Relaxed surfaces of Cu5Pt3 (P63/mmc)

Miller indices refer to the conventional cell with roughly a = 5.3 Å, c = 8.5 Å. A slab's termination, or an adsorbate's site, needn't be the most stable one. Unless it was free, the lattice is the bulk crystal's, which may come from another functional.

A (0001) slab (10 Cu and 6 Pt atoms), relaxed in RPBE with the first 8 atoms held:
16
Lattice="5.4438 0 0 -2.7219 4.7145 0 0 0 20.7436" pbc="T T F"
Cu 1.321 0.763 5.884
Cu 4.123 0.763 5.884
Cu 0 3.143 5.881
Cu 2.722 3.189 5.884
Cu 0 0 8.035
Pt 2.722 0 8.035
Pt -1.361 2.357 8.035
Pt 1.361 2.357 8.035
Cu 0 1.557 10.212
Cu 2.722 1.572 10.213
Cu -1.373 3.936 10.212
Cu 1.373 3.936 10.212
Cu 0 0 12.381
Pt -1.359 2.358 12.353
Pt 1.359 2.358 12.353
Pt 0 4.713 12.353

A (0001) slab with H added as an adsorbate (30 Cu, 1 H and 18 Pt atoms), relaxed in RPBE with the first 24 atoms held:
49
Lattice="0 9.429 0 -8.1658 4.7145 0 0 0 20.7436" pbc="T T F"
Cu 0 0 5.865
Pt -4.084 2.358 5.895
Pt -1.359 2.358 5.895
Pt -5.444 4.713 5.895
Cu -2.722 4.715 5.865
Pt 0 4.713 5.895
Pt -6.806 7.073 5.895
Pt -4.081 7.073 5.895
Pt -1.362 7.073 5.895
Cu -5.444 9.429 5.865
Pt -2.722 9.427 5.895
Pt -6.803 11.787 5.895
Cu -2.722 1.572 8.035
Cu 0 1.556 8.035
Cu -6.818 3.936 8.035
Cu -4.07 3.936 8.035
Cu -1.374 3.936 8.035
Cu -5.444 6.286 8.035
Cu -2.722 6.271 8.035
Cu 0 6.286 8.035
Cu -6.792 8.651 8.035
Cu -4.096 8.651 8.035
Cu -1.348 8.651 8.035
Cu -5.444 10.985 8.035
Cu -5.444 9.429 10.127
Cu 0 0 10.175
Pt -1.361 2.357 10.214
Pt -5.444 4.715 10.214
Cu -2.722 4.715 10.175
Pt -6.804 7.077 10.23
Pt -4.084 7.077 10.23
Pt -1.36 7.071 10.214
Pt -8.161 9.428 10.23
Pt -2.727 9.428 10.23
Pt -6.801 11.783 10.23
Pt -4.087 11.783 10.23
Cu -0.046 3.116 12.368
Cu -5.444 3.196 12.368
Cu -2.725 3.19 12.35
Cu -6.847 5.48 12.35
Cu -4.04 5.48 12.35
Cu -1.4 5.474 12.35
Cu -2.676 7.831 12.368
Cu -5.444 7.933 12.369
Cu -6.739 10.177 12.369
Cu -4.148 10.177 12.369
Cu -1.322 10.188 12.35
Cu -8.162 12.619 12.35
H -5.444 9.429 13.283

A (0001) slab with H added as an adsorbate (30 Cu, 1 H and 18 Pt atoms), relaxed in RPBE with the first 24 atoms held:
49
Lattice="0 9.429 0 -8.1658 4.7145 0 0 0 20.7436" pbc="T T F"
Cu -1.321 0.763 5.884
Cu -5.444 3.143 5.881
Cu 0 3.143 5.881
Cu -2.722 3.189 5.884
Cu -6.845 5.477 5.884
Cu -4.043 5.477 5.884
Cu -1.401 5.477 5.884
Cu -5.444 7.903 5.884
Cu -2.722 7.858 5.881
Cu 0 7.903 5.884
Cu -6.765 10.192 5.884
Cu -4.123 10.192 5.884
Cu 0 0 8.035
Pt -4.083 2.357 8.035
Pt -1.361 2.357 8.035
Pt -5.444 4.715 8.035
Cu -2.722 4.715 8.035
Pt 0 4.715 8.035
Pt -6.805 7.072 8.035
Pt -4.083 7.072 8.035
Pt -1.361 7.072 8.035
Cu -5.444 9.429 8.035
Pt -2.722 9.429 8.035
Pt -6.805 11.786 8.035
Cu -2.722 1.576 10.212
Cu -0.006 1.555 10.206
Cu -4.071 3.942 10.206
Cu -1.373 3.942 10.206
Cu -5.448 6.284 10.212
Cu -2.722 6.286 10.234
Cu -6.787 8.647 10.206
Cu -4.083 8.643 10.234
Cu -1.361 8.643 10.234
Cu -8.161 10.998 10.212
Cu -5.438 10.984 10.206
Cu -6.822 13.361 10.206
Pt -4.088 2.363 12.342
Pt -1.356 2.363 12.342
Pt -5.447 4.707 12.342
Pt -6.812 7.073 12.342
Pt -8.163 9.422 12.342
Pt -6.797 11.788 12.342
Cu -8.152 4.722 12.376
Cu -2.722 4.699 12.376
Pt -4.119 7.051 12.399
Pt -1.325 7.051 12.399
Cu -5.458 9.437 12.376
Pt -2.722 9.471 12.399
H -2.722 7.858 13.294

A (0001) slab with H added as an adsorbate (30 Cu, 1 H and 18 Pt atoms), relaxed in RPBE with the first 24 atoms held:
49
Lattice="0 9.429 0 -8.1658 4.7145 0 0 0 20.7436" pbc="T T F"
Cu -1.321 0.763 5.884
Cu -5.444 3.143 5.881
Cu 0 3.143 5.881
Cu -2.722 3.189 5.884
Cu -6.845 5.477 5.884
Cu -4.043 5.477 5.884
Cu -1.401 5.477 5.884
Cu -5.444 7.903 5.884
Cu -2.722 7.858 5.881
Cu 0 7.903 5.884
Cu -6.765 10.192 5.884
Cu -4.123 10.192 5.884
Cu 0 0 8.035
Pt -4.083 2.357 8.035
Pt -1.361 2.357 8.035
Pt -5.444 4.715 8.035
Cu -2.722 4.715 8.035
Pt 0 4.715 8.035
Pt -6.805 7.072 8.035
Pt -4.083 7.072 8.035
Pt -1.361 7.072 8.035
Cu -5.444 9.429 8.035
Pt -2.722 9.429 8.035
Pt -6.805 11.786 8.035
Cu -2.722 1.572 10.244
Cu -0.003 1.559 10.214
Cu -6.816 3.935 10.205
Cu -4.07 3.932 10.214
Cu -1.373 3.932 10.214
Cu -5.444 6.286 10.205
Cu -2.722 6.273 10.205
Cu 0 6.286 10.205
Cu -6.793 8.65 10.205
Cu -4.092 8.652 10.214
Cu -1.352 8.652 10.214
Cu -5.441 10.988 10.214
Pt -5.448 4.717 12.34
Pt -6.8 7.074 12.34
Pt -4.083 7.067 12.34
Pt -1.361 7.067 12.34
Pt -8.162 9.432 12.34
Pt -6.809 11.788 12.34
Pt -4.119 2.378 12.406
Pt -1.325 2.378 12.406
Cu -8.155 4.708 12.374
Cu -2.722 4.727 12.374
Cu -5.455 9.423 12.374
Pt -2.722 9.387 12.406
H -2.722 1.572 13.298

A (0001) slab with CO added as an adsorbate (1 C, 30 Cu, 1 O and 18 Pt atoms), relaxed in RPBE with the first 24 atoms held:
50
Lattice="0 9.429 0 -8.1658 4.7145 0 0 0 20.7436" pbc="T T F"
Cu -1.321 0.763 5.884
Cu -5.444 3.143 5.881
Cu 0 3.143 5.881
Cu -2.722 3.189 5.884
Cu -6.845 5.477 5.884
Cu -4.043 5.477 5.884
Cu -1.401 5.477 5.884
Cu -5.444 7.903 5.884
Cu -2.722 7.858 5.881
Cu 0 7.903 5.884
Cu -6.765 10.192 5.884
Cu -4.123 10.192 5.884
Cu 0 0 8.035
Pt -4.083 2.357 8.035
Pt -1.361 2.357 8.035
Pt -5.444 4.715 8.035
Cu -2.722 4.715 8.035
Pt 0 4.715 8.035
Pt -6.805 7.072 8.035
Pt -4.083 7.072 8.035
Pt -1.361 7.072 8.035
Cu -5.444 9.429 8.035
Pt -2.722 9.429 8.035
Pt -6.805 11.786 8.035
Cu 0 1.576 10.246
Cu -6.82 3.946 10.198
Cu -4.061 3.934 10.198
Cu -1.357 3.927 10.246
Cu -5.442 6.285 10.21
Cu -2.715 6.264 10.198
Cu 0 6.287 10.21
Cu -6.809 8.641 10.246
Cu -4.105 8.648 10.198
Cu -1.345 8.66 10.198
Cu -5.451 10.978 10.198
Cu -2.723 11 10.21
Pt -4.083 2.37 12.328
Pt -5.455 4.709 12.329
Pt -4.082 7.084 12.328
Pt -1.371 7.065 12.327
Pt -2.711 9.424 12.329
Pt -6.795 11.78 12.327
Cu -2.757 4.734 12.37
Cu -5.409 9.449 12.37
Cu 0 9.389 12.369
Pt -1.401 2.334 12.462
Pt 0 4.759 12.464
Pt -6.765 7.049 12.462
C 0 3.139 13.79
O 0 3.14 14.987

A (0001) slab with CO added as an adsorbate (1 C, 30 Cu, 1 O and 18 Pt atoms), relaxed in RPBE with the first 24 atoms held:
50
Lattice="0 9.429 0 -8.1658 4.7145 0 0 0 20.7436" pbc="T T F"
Cu -1.321 0.763 5.884
Cu -5.444 3.143 5.881
Cu 0 3.143 5.881
Cu -2.722 3.189 5.884
Cu -6.845 5.477 5.884
Cu -4.043 5.477 5.884
Cu -1.401 5.477 5.884
Cu -5.444 7.903 5.884
Cu -2.722 7.858 5.881
Cu 0 7.903 5.884
Cu -6.765 10.192 5.884
Cu -4.123 10.192 5.884
Cu 0 0 8.035
Pt -4.083 2.357 8.035
Pt -1.361 2.357 8.035
Pt -5.444 4.715 8.035
Cu -2.722 4.715 8.035
Pt 0 4.715 8.035
Pt -6.805 7.072 8.035
Pt -4.083 7.072 8.035
Pt -1.361 7.072 8.035
Cu -5.444 9.429 8.035
Pt -2.722 9.429 8.035
Pt -6.805 11.786 8.035
Cu -0.009 1.556 10.214
Cu -6.812 3.934 10.201
Cu -4.064 3.928 10.213
Cu -1.379 3.929 10.214
Cu -5.443 6.287 10.2
Cu -2.722 6.278 10.202
Cu 0 6.286 10.2
Cu -6.798 8.648 10.201
Cu -4.091 8.659 10.214
Cu -1.352 8.659 10.213
Cu -5.434 10.985 10.214
Cu -2.722 1.572 10.261
Pt -5.434 4.717 12.33
Pt -0.009 4.717 12.332
Pt -6.807 7.064 12.331
Pt -4.088 7.079 12.333
Pt -1.354 7.079 12.332
Pt -6.801 11.778 12.331
Cu -8.134 4.697 12.365
Cu -2.722 4.751 12.366
Cu -5.474 9.412 12.365
Pt -4.123 2.381 12.46
Pt -1.32 2.381 12.46
Pt -2.722 9.382 12.46
C -2.719 1.57 13.786
O -2.72 1.571 14.982

A (0001) slab with CO added as an adsorbate (1 C, 30 Cu, 1 O and 18 Pt atoms), relaxed in RPBE with the first 24 atoms held:
50
Lattice="0 9.429 0 -8.1658 4.7145 0 0 0 20.7436" pbc="T T F"
Cu -1.321 0.763 5.884
Cu -5.444 3.143 5.881
Cu 0 3.143 5.881
Cu -2.722 3.189 5.884
Cu -6.845 5.477 5.884
Cu -4.043 5.477 5.884
Cu -1.401 5.477 5.884
Cu -5.444 7.903 5.884
Cu -2.722 7.858 5.881
Cu 0 7.903 5.884
Cu -6.765 10.192 5.884
Cu -4.123 10.192 5.884
Cu 0 0 8.035
Pt -4.083 2.357 8.035
Pt -1.361 2.357 8.035
Pt -5.444 4.715 8.035
Cu -2.722 4.715 8.035
Pt 0 4.715 8.035
Pt -6.805 7.072 8.035
Pt -4.083 7.072 8.035
Pt -1.361 7.072 8.035
Cu -5.444 9.429 8.035
Pt -2.722 9.429 8.035
Pt -6.805 11.786 8.035
Cu -2.719 1.582 10.202
Cu -1.382 3.933 10.2
Cu -8.156 6.268 10.209
Cu -2.732 6.268 10.209
Cu -0.003 6.296 10.202
Cu -6.789 8.646 10.2
Cu -4.099 8.647 10.2
Cu -1.34 8.648 10.2
Cu -5.444 10.996 10.206
Cu -6.765 3.951 10.254
Cu -4.124 3.951 10.255
Cu -5.444 6.207 10.252
Pt -1.361 2.37 12.339
Pt -0.004 4.723 12.325
Pt -6.813 7.111 12.344
Pt -4.075 7.111 12.344
Pt -1.362 7.084 12.339
Pt -2.718 9.437 12.325
Pt -6.809 11.768 12.344
Pt -4.079 11.768 12.344
Cu -2.696 4.726 12.363
Cu -5.444 9.437 12.369
Cu -0.026 9.44 12.363
Pt -5.444 4.73 12.619
C -5.443 4.716 14.489
O -5.443 4.701 15.644
